Relaxed structures from a DFT study of interstitial H in amorphous InGaZnO4 (cooled at 3 K/ps)

They can include metastable forms and reference structures, such as a clean host or a free molecule. Learned potentials proposed many of the starting structures, and made any amorphous part.

A periodic cell (Ga24HIn24O96Zn24, charge -1), relaxed in HSE06:
169
Lattice="12.9457 0 0 0 12.9457 0 0 0 12.9457" pbc="T T T"
O 2.843 2.981 0.043
O 5.412 1.169 0.114
Zn 3.411 4.853 0.085
O 2.287 6.355 0.056
In 11.131 8.383 0.131
Zn 0.959 2.434 0.274
O 8.224 12.881 0.399
O 12.408 6.62 0.543
O 5.232 7.767 0.52
Ga 4.598 12.461 0.609
O 9.507 7.394 0.818
In 2.403 10.305 0.804
Ga 9.845 0.559 1.025
O 5.071 4.369 0.98
Ga 12 4.824 1.01
Zn 12.414 11.409 0.988
Zn 7.21 1.554 1.24
O 12.274 9.483 1.4
O 7.652 9.96 1.422
In 4.281 2.428 1.595
Ga 9.388 3.709 1.624
In 6.314 5.919 1.591
Zn 5.79 9.292 1.644
O 4.403 10.785 1.565
O 10.982 12.373 1.848
In 1.203 6.859 1.923
O 1.249 11.64 1.919
O 3.737 0.456 2.041
Ga 8.653 8.519 1.962
O 0.806 1.963 2.111
O 7.912 4.588 2.214
O 0.593 4.88 2.178
O 2.217 8.711 2.169
O 9.184 1.906 2.253
O 10.926 4.305 2.435
Zn 1.887 0.469 2.508
O 7.155 7.612 2.467
O 6.091 2.051 2.723
Ga 1.214 3.44 3.089
O 3.1 3.473 3.142
O 2.997 6.316 3.109
Ga 11.892 9.112 3.134
O 9.959 9.044 3.25
O 12.764 7.54 3.448
Ga 3.254 8.096 3.565
O 4.913 8.874 3.572
Zn 4.527 10.867 3.599
O 5.676 5.666 3.662
Zn 11.067 12.107 3.7
Ga 3.95 4.956 3.864
Zn 1.11 11.265 3.863
Ga 5.873 0.889 4.08
O 12.268 10.631 4.083
In 7.715 4.752 4.223
O 5.928 12.018 4.194
Zn 9.268 1.724 4.285
Zn 11.364 4.374 4.312
In 6.499 7.685 4.434
O 1.297 0.261 4.527
O 0.113 3.37 4.604
O 8.447 6.637 4.676
O 2.887 10.965 4.716
Ga 9.321 9.635 4.883
O 11.032 0.717 5.009
O 4.339 1.356 5.017
O 9.473 3.587 4.973
O 9.458 11.5 4.971
O 7.525 1.076 5.094
O 2.368 7.992 5.148
O 7.504 9.49 5.125
In 0.393 7.087 5.366
Zn 7.411 11.774 5.409
O 11.39 5.96 5.489
In 0.11 1.595 5.598
O 3.919 4.497 5.67
In 2.982 12.852 5.827
O 6.776 4.176 5.893
Ga 9.777 6.785 5.905
Ga 3.854 2.729 6.177
O 10.019 8.593 6.212
In 2.043 9.674 6.316
Ga 10.365 12.453 6.333
O 6.003 7.347 6.403
O 0.139 8.846 6.399
Zn 6.895 2.312 6.453
O 2.229 1.971 6.689
Ga 9.409 3.874 6.842
In 5.454 5.413 6.898
O 0.885 5.766 6.904
O 1.743 11.59 7.139
In 6.966 9.174 7.165
O 11.396 11.22 7.175
O 11.155 3.615 7.349
O 9.126 5.662 7.262
O 5.131 10.164 7.314
O 7.635 11.36 7.326
Zn 11.994 5.353 7.438
O 5.206 2.563 7.466
O 4.227 12.913 7.601
O 9.83 0.59 7.683
O 12.786 1.106 7.66
In 11.527 9.142 7.681
O 8.226 2.833 7.783
O 2.72 8.578 7.954
Zn 5.888 11.844 7.999
In 2.109 6.599 8.249
O 11.45 7.071 8.236
Zn 11.077 1.971 8.365
O 3.917 5.623 8.359
In 12.906 11.965 8.385
Ga 4.348 9.099 8.598
In 1.561 1.839 8.719
O 7.912 8.202 8.718
Zn 2.99 11.853 8.675
Ga 4.917 1.394 8.925
O 6.462 5.188 8.924
H 5.476 8.167 9.026
In 8.375 6.175 9.119
Ga 7.319 3.414 9.261
O 0.172 10.042 9.281
In 9.219 12.468 9.322
O 10.419 9.285 9.507
O 3.343 1.749 9.724
O 1.506 12.719 9.654
O 3.589 10.37 9.774
O 5.666 12.766 9.757
O 1.257 3.485 9.935
Ga 4.857 5.629 9.918
Ga 11.212 7.19 10.025
O 11.314 12.373 9.98
O 6.089 2.407 10.091
Ga 8.665 9.158 10.136
O 11.307 2.569 10.227
O 8.627 4.291 10.197
O 1.868 7.22 10.162
Zn 1.751 9.246 10.194
O 12.215 5.602 10.444
O 8.286 10.999 10.35
O 8.565 1.112 10.454
Ga 12.577 3.818 10.728
O 9.496 6.968 10.699
O 4.922 7.167 10.899
In 11.678 10.418 10.852
Zn 4.679 11.398 10.954
Zn 3.024 3.037 11.05
O 4.459 4.435 11.232
Zn 11.784 0.825 11.292
O 12.184 8.21 11.27
In 6.762 0.778 11.448
In 9.456 2.803 11.481
Ga 1.507 12.54 11.538
O 7.521 8.854 11.593
In 0.655 6.6 11.69
O 0.66 1.157 11.838
Ga 6.356 7.547 11.985
O 2.308 9.128 12.097
O 0.213 11.324 12.116
Zn 6.172 3.963 12.226
Zn 3.564 7.716 12.275
O 10.17 10.143 12.32
O 5.979 11.674 12.306
O 3.137 12.037 12.292
Zn 9.054 6.004 12.405
O 7.087 5.888 12.47
In 8.054 10.859 12.546
O 7.61 2.736 12.62
O 12.861 3.95 12.554
O 10.64 1.512 12.671
O 10.024 4.387 12.94

A periodic cell (Ga24HIn24O96Zn24, charge -1), relaxed in r2SCAN:
169
Lattice="12.9457 0 0 0 12.9457 0 0 0 12.9457" pbc="T T T"
O 10.101 4.386 0.008
O 2.321 6.4 0.013
O 5.417 1.159 0.13
Zn 3.443 4.912 0.09
O 5.216 7.861 0.13
In 11.129 8.417 0.113
Zn 1.018 2.474 0.247
O 8.203 12.918 0.31
O 12.403 6.632 0.523
Ga 4.606 12.442 0.627
O 9.519 7.402 0.821
In 2.312 10.352 0.826
O 5.091 4.355 0.944
Ga 9.831 0.541 0.99
Ga 12.02 4.823 0.986
Zn 12.365 11.409 0.956
Zn 7.219 1.609 1.248
O 12.321 9.479 1.393
O 7.613 9.985 1.413
Zn 5.759 9.254 1.511
O 4.366 10.738 1.53
In 4.279 2.419 1.559
Ga 9.462 3.666 1.629
In 6.405 5.808 1.611
O 10.944 12.349 1.832
In 1.199 6.886 1.898
Ga 8.623 8.538 1.92
O 1.179 11.67 1.955
O 3.751 0.434 2.068
O 0.833 1.971 2.072
O 0.633 4.888 2.129
O 9.192 1.872 2.242
O 7.989 4.536 2.227
O 2.216 8.726 2.181
O 7.072 7.632 2.349
O 10.992 4.264 2.446
Zn 1.891 0.469 2.524
O 6.094 2.092 2.718
O 3.031 6.308 3.05
Ga 1.224 3.449 3.065
O 3.111 3.458 3.103
Ga 11.881 9.097 3.12
O 9.939 9.055 3.201
O 12.745 7.518 3.443
O 4.908 8.852 3.521
Zn 4.516 10.835 3.537
Ga 3.248 8.08 3.571
O 5.7 5.641 3.658
Zn 11.075 12.087 3.676
Ga 3.96 4.938 3.828
Zn 1.099 11.233 3.895
Ga 5.86 0.872 4.024
O 12.251 10.603 4.102
O 5.903 11.994 4.133
In 7.784 4.701 4.236
Zn 9.296 1.69 4.28
Zn 11.38 4.373 4.335
In 6.498 7.663 4.372
O 1.307 0.232 4.513
O 0.147 3.389 4.594
O 8.452 6.633 4.643
O 2.903 10.905 4.712
Ga 9.303 9.633 4.842
O 9.447 11.497 4.925
O 11.049 0.711 4.966
O 7.546 1.009 5.029
O 4.322 1.319 4.959
O 9.527 3.556 4.974
O 7.475 9.477 5.066
O 2.365 7.935 5.153
In 0.369 7.053 5.375
Zn 7.391 11.802 5.356
O 11.369 5.948 5.516
In 0.133 1.595 5.577
O 3.881 4.463 5.636
O 6.707 4.018 5.761
In 3.009 12.808 5.817
Ga 9.746 6.779 5.95
Ga 3.873 2.687 6.132
O 10.023 8.599 6.166
In 2.066 9.624 6.349
Ga 10.369 12.437 6.281
Zn 6.921 2.215 6.423
O 6 7.335 6.363
O 0.168 8.796 6.465
O 2.256 1.919 6.676
In 5.478 5.359 6.774
Ga 9.438 3.88 6.853
O 0.893 5.742 6.931
In 7.017 9.113 7.126
O 11.412 11.214 7.115
O 1.728 11.567 7.119
O 7.571 11.329 7.229
O 9.05 5.645 7.271
O 5.219 2.415 7.409
O 11.187 3.633 7.362
Zn 12.006 5.369 7.492
O 9.864 0.58 7.635
O 12.782 1.129 7.639
O 4.288 12.729 7.587
O 8.312 2.706 7.699
In 11.498 9.151 7.681
O 2.92 8.54 7.912
In 2.159 6.607 8.238
O 11.398 7.088 8.218
Zn 5.969 11.741 8.189
Zn 11.079 1.975 8.344
O 4 5.676 8.326
O 5.499 9.852 8.292
In 12.888 11.996 8.35
O 6.508 4.799 8.595
O 8.116 8.211 8.578
In 1.559 1.866 8.709
Zn 2.954 11.844 8.662
Ga 4.922 1.354 8.92
Ga 7.432 3.196 9.224
In 8.154 6.166 9.173
Ga 4.187 8.988 9.156
O 0.115 10.078 9.259
In 9.24 12.524 9.304
O 10.383 9.41 9.492
O 1.483 12.768 9.628
O 3.357 1.784 9.706
Ga 5.13 5.453 9.734
O 5.632 12.769 9.827
O 1.309 3.555 9.897
O 3.316 10.474 9.942
Ga 11.155 7.135 10.009
Ga 8.618 9.241 10.023
O 11.312 12.437 9.965
O 6.058 2.403 10.107
O 1.809 7.306 10.125
O 11.334 2.579 10.207
O 8.574 4.255 10.202
O 6.269 6.828 10.167
O 8.525 1.237 10.334
Zn 1.547 9.308 10.302
O 8.236 11.087 10.309
O 12.22 5.596 10.39
H 4.306 8.085 10.446
Ga 12.615 3.826 10.696
O 9.476 6.897 10.697
In 11.631 10.473 10.847
Zn 3.088 3.137 10.988
Zn 4.6 11.442 10.989
O 4.521 4.589 11.209
O 12.13 8.219 11.222
Zn 11.814 0.852 11.286
In 6.778 0.788 11.467
In 9.49 2.84 11.473
Ga 1.507 12.585 11.514
O 7.656 8.907 11.585
In 0.642 6.614 11.666
O 0.684 1.224 11.798
Ga 6.549 7.491 11.839
O 0.196 11.38 12.097
Zn 6.228 3.995 12.172
O 2.052 9.099 12.178
Zn 3.479 7.879 12.291
O 5.941 11.64 12.318
O 3.091 12.066 12.348
Zn 9.128 5.996 12.411
O 10.213 10.263 12.405
O 12.919 3.988 12.518
In 8.052 10.866 12.525
O 7.631 2.748 12.624
O 7.172 5.868 12.584
O 10.647 1.514 12.657
O 2.887 3.033 12.922

A periodic cell (Ga24HIn24O96Zn24, charge -1), relaxed in HSE06:
169
Lattice="12.9457 0 0 0 12.9457 0 0 0 12.9457" pbc="T T T"
O 10.078 4.375 0.014
O 2.316 6.395 0.011
O 5.407 1.157 0.105
Zn 3.455 4.912 0.074
O 5.212 7.914 0.092
In 11.129 8.427 0.11
Zn 1.032 2.478 0.245
O 8.208 12.9 0.336
O 12.418 6.633 0.529
Ga 4.596 12.448 0.613
O 9.532 7.414 0.816
In 2.329 10.347 0.835
O 5.098 4.367 0.948
Ga 9.832 0.538 0.999
Ga 12.034 4.829 0.996
Zn 12.369 11.402 0.964
Zn 7.216 1.581 1.229
O 12.298 9.475 1.399
O 7.617 9.963 1.392
In 4.284 2.423 1.544
Zn 5.755 9.262 1.497
O 4.361 10.751 1.53
Ga 9.473 3.661 1.639
In 6.437 5.778 1.637
O 10.956 12.363 1.842
In 1.203 6.877 1.908
Ga 8.624 8.528 1.922
O 3.738 0.452 2.031
O 1.191 11.656 1.953
O 0.849 1.979 2.072
O 0.638 4.89 2.144
O 9.204 1.875 2.245
O 2.227 8.707 2.164
O 8.004 4.521 2.264
O 10.997 4.279 2.445
O 7.081 7.613 2.352
Zn 1.888 0.465 2.517
O 6.082 2.061 2.693
Ga 1.233 3.447 3.068
O 3.12 3.466 3.093
O 3.02 6.308 3.081
Ga 11.873 9.089 3.123
O 9.934 9.046 3.209
O 12.757 7.524 3.451
O 4.906 8.845 3.513
Zn 4.516 10.831 3.544
Ga 3.244 8.082 3.571
O 5.702 5.64 3.66
Zn 11.061 12.073 3.685
Ga 3.965 4.938 3.829
Zn 1.096 11.237 3.893
Ga 5.857 0.868 4.019
O 12.252 10.595 4.093
O 5.912 11.995 4.108
Zn 9.294 1.697 4.283
Zn 11.393 4.377 4.338
In 7.807 4.718 4.263
In 6.496 7.661 4.363
O 1.306 0.231 4.518
O 0.148 3.363 4.591
O 8.458 6.636 4.661
O 2.902 10.916 4.726
Ga 9.303 9.62 4.851
O 9.452 11.483 4.944
O 11.044 0.698 4.986
O 7.538 1.018 5.019
O 4.318 1.302 4.957
O 9.533 3.562 4.99
O 2.346 7.974 5.141
O 7.482 9.449 5.062
Zn 7.39 11.794 5.335
In 0.369 7.085 5.384
O 11.378 5.957 5.518
In 0.128 1.578 5.571
O 3.896 4.448 5.633
O 6.713 4.039 5.764
In 2.998 12.808 5.822
Ga 9.755 6.781 5.961
Ga 3.879 2.673 6.127
O 10.035 8.597 6.172
O 5.995 7.33 6.342
Ga 10.366 12.43 6.302
Zn 6.936 2.232 6.415
In 2.052 9.636 6.353
O 0.159 8.815 6.47
O 2.26 1.916 6.674
In 5.472 5.367 6.765
Ga 9.448 3.89 6.867
O 0.904 5.78 6.931
In 7.005 9.107 7.114
O 11.416 11.217 7.134
O 1.717 11.57 7.121
O 7.529 11.298 7.193
O 9.064 5.652 7.285
O 5.226 2.395 7.39
O 11.189 3.645 7.38
Zn 12.021 5.38 7.483
O 12.788 1.128 7.63
O 4.272 12.726 7.581
O 9.863 0.563 7.664
O 8.317 2.719 7.704
In 11.498 9.155 7.691
O 2.892 8.547 7.904
In 2.162 6.619 8.248
O 11.417 7.096 8.231
Zn 5.948 11.721 8.174
Zn 11.09 1.98 8.348
O 4.002 5.703 8.322
O 5.477 9.833 8.257
In 12.888 11.997 8.359
O 6.499 4.819 8.582
O 8.097 8.217 8.576
In 1.56 1.863 8.697
Zn 2.94 11.845 8.665
Ga 4.917 1.338 8.897
Ga 4.173 8.987 9.132
Ga 7.408 3.221 9.205
In 8.154 6.173 9.178
O 0.108 10.091 9.273
In 9.272 12.545 9.356
O 10.384 9.41 9.493
O 1.475 12.776 9.63
O 3.358 1.791 9.673
Ga 5.13 5.472 9.727
O 5.62 12.758 9.813
O 1.29 3.523 9.9
O 3.322 10.467 9.933
Ga 11.163 7.121 10.016
Ga 8.618 9.256 10.006
O 11.326 12.441 9.979
O 6.062 2.379 10.07
O 1.806 7.31 10.13
O 11.32 2.59 10.219
O 8.54 4.251 10.211
O 6.288 6.812 10.188
Zn 1.551 9.316 10.306
O 8.251 11.095 10.305
O 8.52 1.218 10.375
O 12.246 5.599 10.41
H 4.321 8.051 10.393
Ga 12.61 3.824 10.71
O 9.487 6.865 10.685
In 11.625 10.475 10.847
Zn 3.1 3.127 10.973
Zn 4.599 11.442 10.988
O 4.531 4.588 11.191
O 12.12 8.213 11.23
Zn 11.813 0.872 11.303
In 6.752 0.792 11.449
In 9.464 2.838 11.481
Ga 1.495 12.573 11.516
O 7.673 8.91 11.569
In 0.643 6.636 11.674
O 0.684 1.206 11.821
Ga 6.558 7.507 11.844
O 0.181 11.379 12.095
Zn 6.237 4.022 12.181
O 2.055 9.116 12.185
Zn 3.465 7.879 12.294
O 5.946 11.647 12.315
O 3.087 12.058 12.337
Zn 9.129 5.998 12.416
O 10.214 10.263 12.396
O 12.898 3.972 12.532
In 8.054 10.866 12.521
O 7.613 2.744 12.618
O 7.17 5.891 12.612
O 10.618 1.511 12.654
O 2.9 3.039 12.909

A periodic cell (Ga24HIn24O96Zn24, charge -1), relaxed in r2SCAN:
169
Lattice="12.9457 0 0 0 12.9457 0 0 0 12.9457" pbc="T T T"
O 2.935 3.011 0.003
O 2.293 6.341 0.031
Zn 3.483 4.901 0.078
O 5.068 7.7 0.232
O 5.578 1.186 0.257
Zn 1.061 2.417 0.252
O 12.394 6.621 0.462
O 5.185 4.378 0.83
O 9.425 7.423 0.817
Ga 9.805 0.565 0.886
In 2.423 10.403 0.856
Ga 12.029 4.809 0.952
Zn 12.447 11.465 1.016
Ga 5.136 12.424 1.086
O 12.094 9.529 1.265
Zn 7.171 1.894 1.392
In 6.381 5.976 1.418
Ga 9.444 3.704 1.546
In 4.326 2.488 1.585
Ga 8.581 8.836 1.687
Zn 5.359 9.009 1.657
O 10.877 12.338 1.75
O 4.429 10.717 1.768
In 1.191 6.898 1.88
O 7.957 4.64 2.022
O 1.24 11.703 1.99
O 0.988 1.919 2.086
O 9.105 1.886 2.136
O 0.601 4.901 2.127
O 6.987 7.93 2.199
O 2.212 8.75 2.198
O 4.004 0.478 2.317
O 10.99 4.196 2.378
O 6.609 12.729 2.379
Zn 2.081 0.45 2.63
H 7.193 12 2.615
O 6.074 2.425 2.928
Ga 1.24 3.459 3.036
Ga 11.777 9.14 3.024
O 3.121 3.535 3.065
O 2.969 6.333 3.08
O 9.846 9.112 3.167
O 12.714 7.599 3.379
O 5.708 5.712 3.49
O 4.831 8.745 3.648
Zn 11.031 12.141 3.613
Ga 3.12 8.084 3.673
Ga 3.98 4.994 3.807
Zn 4.555 10.711 3.788
Ga 5.738 0.826 3.906
In 7.561 4.556 4.03
O 12.219 10.646 3.978
Zn 1.089 11.247 3.952
Zn 9.23 1.614 4.268
Zn 11.332 4.255 4.291
In 6.553 7.658 4.348
O 8.37 6.516 4.441
O 1.508 0.198 4.602
O 0.146 3.358 4.552
O 9.425 3.519 4.814
Ga 9.217 9.725 4.795
O 2.825 10.741 4.754
O 5.444 12.042 4.82
O 11.059 0.748 4.886
O 9.418 11.56 4.93
O 7.446 0.961 5.011
O 4.328 1.46 5.012
O 7.402 9.539 5.08
In 0.27 7.059 5.327
O 2.281 7.852 5.255
O 11.306 5.932 5.388
In 0.345 1.612 5.619
O 4.002 4.553 5.605
Ga 9.649 6.737 5.723
Zn 7.224 11.987 5.737
O 6.843 4.132 5.85
In 3.341 12.686 5.831
O 9.858 8.566 6.103
Ga 3.845 2.797 6.183
Ga 10.472 12.467 6.219
Zn 6.736 2.237 6.338
O 6.11 7.355 6.367
In 2.029 9.579 6.433
O 0.107 8.77 6.483
O 2.226 2.108 6.73
Ga 9.28 3.839 6.687
In 5.546 5.408 6.882
O 0.742 5.777 6.941
O 11.612 11.246 6.937
O 9.044 5.637 7.126
In 7.201 9.057 7.177
O 1.93 11.524 7.197
O 11.041 3.613 7.253
Zn 11.841 5.355 7.38
O 7.777 11.303 7.445
O 5.18 2.57 7.486
O 9.939 0.534 7.622
O 8.226 2.623 7.558
In 11.376 9.179 7.573
O 12.86 1.112 7.655
O 4.342 12.848 7.73
O 2.995 8.48 7.955
In 2.069 6.595 8.212
O 11.257 7.105 8.199
Zn 11.122 1.97 8.271
O 3.848 5.564 8.253
O 5.644 9.81 8.313
In 0.069 11.959 8.3
In 1.675 1.791 8.748
O 8.092 8.175 8.823
Zn 3.15 11.767 8.765
Ga 4.973 1.314 8.935
O 6.436 5.445 8.853
Zn 6.5 11.421 8.963
In 8.395 6.091 9.083
Ga 4.336 8.907 9.123
O 10.242 9.949 9.161
O 0.212 10.032 9.24
In 9.373 12.27 9.19
Ga 7.784 2.717 9.299
O 1.58 12.671 9.651
O 3.438 1.712 9.812
Ga 4.856 5.685 9.752
O 1.418 3.515 9.906
O 11.4 12.425 9.925
O 8.715 4.152 10.008
Ga 11.257 6.955 9.984
O 3.515 10.316 10.046
O 6.177 2.382 10.098
O 5.639 12.747 10.07
O 8.645 1.23 10.198
O 11.408 2.573 10.153
O 1.976 7.283 10.183
Ga 8.767 9.294 10.206
O 12.382 5.52 10.296
Zn 1.653 9.333 10.32
O 8.05 11.125 10.307
O 4.867 7.531 10.405
Ga 12.733 3.738 10.686
O 9.574 6.87 10.697
In 11.701 10.432 10.737
Zn 3.126 3.119 11.005
O 12.155 8.168 11.102
Zn 11.827 0.824 11.249
O 4.485 4.63 11.172
Zn 4.525 11.532 11.272
In 9.629 2.902 11.456
O 7.433 8.909 11.529
Ga 1.482 12.555 11.531
In 6.934 0.763 11.554
In 0.683 6.587 11.644
Ga 6.262 7.604 11.736
O 0.703 1.234 11.751
O 9.975 9.82 11.828
Zn 6.231 3.937 11.986
Zn 3.394 7.757 12.119
O 0.078 11.423 12.094
O 7.034 5.962 12.226
O 2.065 9.103 12.223
Zn 9.011 6.062 12.41
O 3 12.026 12.425
O 12.943 3.947 12.515
O 7.713 2.764 12.558
O 5.949 11.494 12.581
O 10.73 1.58 12.653
In 7.99 10.695 12.733
O 10.095 4.48 12.89
In 11.072 8.304 12.931
O 8.389 12.779 12.918

A periodic cell (Ga24HIn24O96Zn24, charge -1), relaxed in HSE06:
169
Lattice="12.9457 0 0 0 12.9457 0 0 0 12.9457" pbc="T T T"
O 2.287 6.332 0.026
Zn 3.482 4.891 0.076
O 5.571 1.147 0.229
Zn 1.073 2.407 0.249
O 5.075 7.726 0.236
O 12.406 6.624 0.463
O 9.437 7.439 0.806
Ga 9.772 0.56 0.867
O 5.18 4.398 0.852
In 2.407 10.397 0.868
Ga 12.04 4.816 0.96
Zn 12.428 11.461 1.02
Ga 5.13 12.401 1.084
O 12.073 9.527 1.272
Zn 7.157 1.853 1.377
In 6.391 5.976 1.449
In 4.321 2.469 1.573
Ga 9.437 3.708 1.55
Ga 8.581 8.84 1.683
Zn 5.369 9.026 1.662
O 10.849 12.345 1.737
O 4.394 10.71 1.783
In 1.191 6.89 1.891
O 1.225 11.688 1.997
O 1.011 1.927 2.086
O 9.09 1.893 2.114
O 7.959 4.645 2.059
O 0.598 4.907 2.147
O 6.993 7.929 2.211
O 2.218 8.726 2.186
O 3.984 0.468 2.28
O 10.983 4.213 2.369
O 6.591 12.695 2.379
Zn 2.072 0.439 2.631
H 7.18 11.969 2.592
O 6.037 2.376 2.889
Ga 1.259 3.461 3.033
O 3.134 3.546 3.048
Ga 11.765 9.14 3.027
O 2.974 6.326 3.089
O 9.836 9.123 3.165
O 12.72 7.614 3.389
O 5.721 5.725 3.503
Zn 10.992 12.135 3.603
Ga 3.126 8.075 3.665
O 4.831 8.744 3.653
Ga 3.997 4.991 3.806
Zn 4.53 10.709 3.79
Ga 5.723 0.814 3.904
O 12.199 10.652 3.968
Zn 1.067 11.261 3.967
In 7.617 4.627 4.069
Zn 9.22 1.622 4.268
Zn 11.359 4.263 4.277
In 6.55 7.672 4.355
O 0.161 3.341 4.545
O 8.39 6.561 4.469
O 1.51 0.202 4.621
O 9.436 3.535 4.822
Ga 9.222 9.712 4.806
O 2.811 10.75 4.77
O 5.435 12.038 4.817
O 11.005 0.737 4.872
O 7.429 0.969 4.998
O 4.294 1.44 4.998
O 9.404 11.542 4.95
O 7.417 9.51 5.106
O 2.275 7.878 5.239
In 0.278 7.093 5.334
O 11.332 5.936 5.385
In 0.404 1.635 5.64
O 4.003 4.546 5.6
Ga 9.686 6.749 5.739
Zn 7.225 11.991 5.728
O 6.817 4.162 5.832
In 3.351 12.665 5.833
O 9.924 8.568 6.085
Ga 3.853 2.787 6.171
Ga 10.471 12.464 6.219
Zn 6.759 2.271 6.318
O 6.097 7.358 6.36
In 2.044 9.579 6.44
O 0.125 8.787 6.499
Ga 9.34 3.843 6.695
O 2.227 2.147 6.751
In 5.531 5.424 6.874
O 0.771 5.811 6.932
O 11.62 11.256 6.942
O 9.079 5.635 7.126
In 7.172 9.059 7.189
O 1.931 11.515 7.202
O 11.084 3.617 7.265
Zn 11.879 5.367 7.373
O 7.742 11.29 7.435
O 5.187 2.538 7.452
O 8.253 2.643 7.532
O 9.951 0.523 7.633
O 12.88 1.111 7.647
In 11.392 9.187 7.578
O 4.341 12.827 7.726
O 3.023 8.47 7.934
In 2.089 6.607 8.208
O 11.294 7.111 8.208
Zn 11.146 1.966 8.278
O 3.853 5.568 8.262
In 0.074 11.959 8.298
O 5.65 9.785 8.359
In 1.676 1.794 8.755
O 6.437 5.476 8.834
O 8.126 8.177 8.793
Zn 3.137 11.767 8.773
Ga 4.974 1.293 8.908
Zn 6.503 11.414 8.972
In 8.395 6.091 9.065
Ga 4.325 8.896 9.142
O 10.255 9.95 9.152
In 9.387 12.289 9.209
Ga 7.799 2.704 9.27
O 0.208 10.052 9.257
O 1.569 12.68 9.652
O 3.446 1.713 9.781
Ga 4.869 5.688 9.753
O 1.409 3.487 9.931
O 11.401 12.432 9.927
O 6.19 2.331 10.023
O 8.697 4.145 9.994
Ga 11.265 6.942 9.987
O 3.5 10.305 10.046
O 5.626 12.722 10.09
O 8.652 1.235 10.19
O 11.405 2.596 10.161
O 1.964 7.304 10.162
Ga 8.772 9.305 10.185
O 12.407 5.532 10.34
Zn 1.651 9.343 10.331
O 8.07 11.131 10.292
O 4.869 7.523 10.416
Ga 12.734 3.747 10.712
O 9.578 6.83 10.672
In 11.689 10.441 10.73
Zn 3.153 3.106 10.993
O 12.141 8.168 11.107
Zn 11.818 0.845 11.248
O 4.511 4.621 11.165
Zn 4.515 11.524 11.29
In 6.921 0.797 11.525
In 9.609 2.914 11.45
O 7.44 8.906 11.5
Ga 1.456 12.533 11.53
In 0.694 6.647 11.647
Ga 6.261 7.618 11.747
O 0.69 1.207 11.774
O 9.978 9.813 11.811
Zn 6.24 3.991 12.038
O 0.054 11.41 12.094
Zn 3.395 7.77 12.17
O 2.045 9.093 12.241
O 7.032 5.986 12.264
Zn 9.015 6.076 12.405
O 2.966 11.993 12.418
O 7.681 2.761 12.534
O 12.91 3.909 12.543
O 10.679 1.57 12.629
O 5.913 11.402 12.618
In 7.971 10.691 12.722
O 2.95 3.005 12.939
O 10.058 4.47 12.889
In 11.075 8.317 12.927
O 8.345 12.779 12.907
